Relaxed structures: ScIn2P2As

In ScIn2P2As, every In atom was replaced by Al, Ga, Au or Tl. Each began in the structure of ScIn2P2As, and the atoms and the lattice relaxed within its symmetry.

ScGa2P2As (P-6m2), held on the lattice of ScIn2P2As, relaxed in PBE+D3(BJ) (VASP):
{"group": "P-6m2", "cell": {"a": 4.437, "c": 9.558}, "sites": [["As", "1d", "1/3", "2/3", 0.5], ["Ga", "2h", "1/3", "2/3", 0.2256], ["P", "2g", 0, 0, 0.209], ["Sc", "1b", 0, 0, 0.5]]}
